Relaxed crystal structures

Ta2ReCo (Fm-3m), relaxed in r2SCAN:
{"group": "Fm-3m", "cell": {"a": 6.284}, "sites": [["Ta", "8c", 0.25, 0.25, 0.25], ["Co", "4a", 0, 0, 0], ["Re", "4b", 0.5, 0.5, 0.5]]}

Ta6Co8Be15 (Fm-3m), relaxed in r2SCAN:
{"group": "Fm-3m", "cell": {"a": 10.623}, "sites": [["Ta", "24e", 0.2117, 0, 0], ["Be", "32f", 0.1742, 0.1742, 0.1742], ["Co", "32f", 0.3771, 0.3771, 0.3771], ["Be", "4b", 0.5, 0.5, 0.5], ["Be", "24d", 0, 0.25, 0.25]]}

Ta3Co4Be7B (Fm-3m), relaxed in r2SCAN:
{"group": "Fm-3m", "cell": {"a": 10.657}, "sites": [["Ta", "24e", 0.216, 0, 0], ["Be", "32f", 0.1747, 0.1747, 0.1747], ["Co", "32f", 0.3778, 0.3778, 0.3778], ["B", "4b", 0.5, 0.5, 0.5], ["B", "4a", 0, 0, 0], ["Be", "24d", 0, 0.25, 0.25]]}

Ta3Co4Be7Si (Fm-3m), relaxed in r2SCAN:
{"group": "Fm-3m", "cell": {"a": 10.873}, "sites": [["Ta", "24e", 0.2266, 0, 0], ["Be", "32f", 0.1738, 0.1738, 0.1738], ["Co", "32f", 0.3752, 0.3752, 0.3752], ["Si", "4b", 0.5, 0.5, 0.5], ["Si", "4a", 0, 0, 0], ["Be", "24d", 0, 0.25, 0.25]]}

Ta3Co4Be8 (Fm-3m), relaxed in r2SCAN:
{"group": "Fm-3m", "cell": {"a": 10.758}, "sites": [["Ta", "24e", 0.2239, 0, 0], ["Be", "32f", 0.1725, 0.1725, 0.1725], ["Co", "32f", 0.3749, 0.3749, 0.3749], ["Be", "4b", 0.5, 0.5, 0.5], ["Be", "4a", 0, 0, 0], ["Be", "24d", 0, 0.25, 0.25]]}

Ti6Co8Be15 (Fm-3m), relaxed in r2SCAN:
{"group": "Fm-3m", "cell": {"a": 10.634}, "sites": [["Ti", "24e", 0.2236, 0, 0], ["Be", "32f", 0.175, 0.175, 0.175], ["Co", "32f", 0.3752, 0.3752, 0.3752], ["Be", "4b", 0.5, 0.5, 0.5], ["Be", "24d", 0, 0.25, 0.25]]}

Ti3Co4Be7Si (Fm-3m), relaxed in r2SCAN:
{"group": "Fm-3m", "cell": {"a": 10.771}, "sites": [["Ti", "24e", 0.2308, 0, 0], ["Be", "32f", 0.1737, 0.1737, 0.1737], ["Co", "32f", 0.3738, 0.3738, 0.3738], ["Si", "4b", 0.5, 0.5, 0.5], ["Si", "4a", 0, 0, 0], ["Be", "24d", 0, 0.25, 0.25]]}

Nb3Co4Be7B (Fm-3m), relaxed in r2SCAN:
{"group": "Fm-3m", "cell": {"a": 10.684}, "sites": [["Nb", "24e", 0.2168, 0, 0], ["Be", "32f", 0.175, 0.175, 0.175], ["Co", "32f", 0.3777, 0.3777, 0.3777], ["B", "4b", 0.5, 0.5, 0.5], ["B", "4a", 0, 0, 0], ["Be", "24d", 0, 0.25, 0.25]]}

Hf3Co4Be7Si (Fm-3m), relaxed in r2SCAN:
{"group": "Fm-3m", "cell": {"a": 11.118}, "sites": [["Hf", "24e", 0.23, 0, 0], ["Be", "32f", 0.1768, 0.1768, 0.1768], ["Co", "32f", 0.3719, 0.3719, 0.3719], ["Si", "4b", 0.5, 0.5, 0.5], ["Si", "4a", 0, 0, 0], ["Be", "24d", 0, 0.25, 0.25]]}

V3Co4Be7Si (Fm-3m), relaxed in r2SCAN:
{"group": "Fm-3m", "cell": {"a": 10.534}, "sites": [["V", "24e", 0.2272, 0, 0], ["Be", "32f", 0.1702, 0.1702, 0.1702], ["Co", "32f", 0.3761, 0.3761, 0.3761], ["Si", "4b", 0.5, 0.5, 0.5], ["Si", "4a", 0, 0, 0], ["Be", "24d", 0, 0.25, 0.25]]}

Ti3Co4Be7Si (Immm), relaxed in r2SCAN:
{"group": "Immm", "cell": {"a": 7.627, "b": 7.603, "c": 10.787}, "sites": [["Ti", "4i", 0, 0, 0.2325], ["Ti", "8n", 0.2296, 0.2335, 0], ["Be", "8m", 0.3426, 0, 0.1773], ["Be", "8l", 0, 0.3471, 0.1734], ["Co", "8m", 0.2514, 0, 0.3746], ["Co", "8l", 0, 0.2501, 0.373], ["Si", "2a", 0, 0, 0], ["Be", "2c", 0.5, 0.5, 0], ["Si", "2b", 0, 0.5, 0.5], ["Be", "2d", 0.5, 0, 0.5], ["Be", "8k", 0.25, 0.25, 0.25]]}

Ti3Co4Be7Si (R-3m), relaxed in r2SCAN:
{"group": "R-3m", "cell": {"a": 4.456, "c": 54.895}, "sites": [["Ti", "6c", 0, 0, 0.0737], ["Ti", "6c", 0, 0, 0.3243], ["Ti", "6c", 0, 0, 0.4739], ["Co", "6c", 0, 0, 0.119], ["Co", "6c", 0, 0, 0.2736], ["Co", "3a", 0, 0, 0], ["Co", "9d", 0.5, 0, 0.5], ["Si", "6c", 0, 0, 0.2017], ["Be", "6c", 0, 0, 0.3983], ["Be", "18h", 0.4986, 0.5014, 0.0975], ["Be", "18h", 0.5015, 0.4985, 0.2999]]}
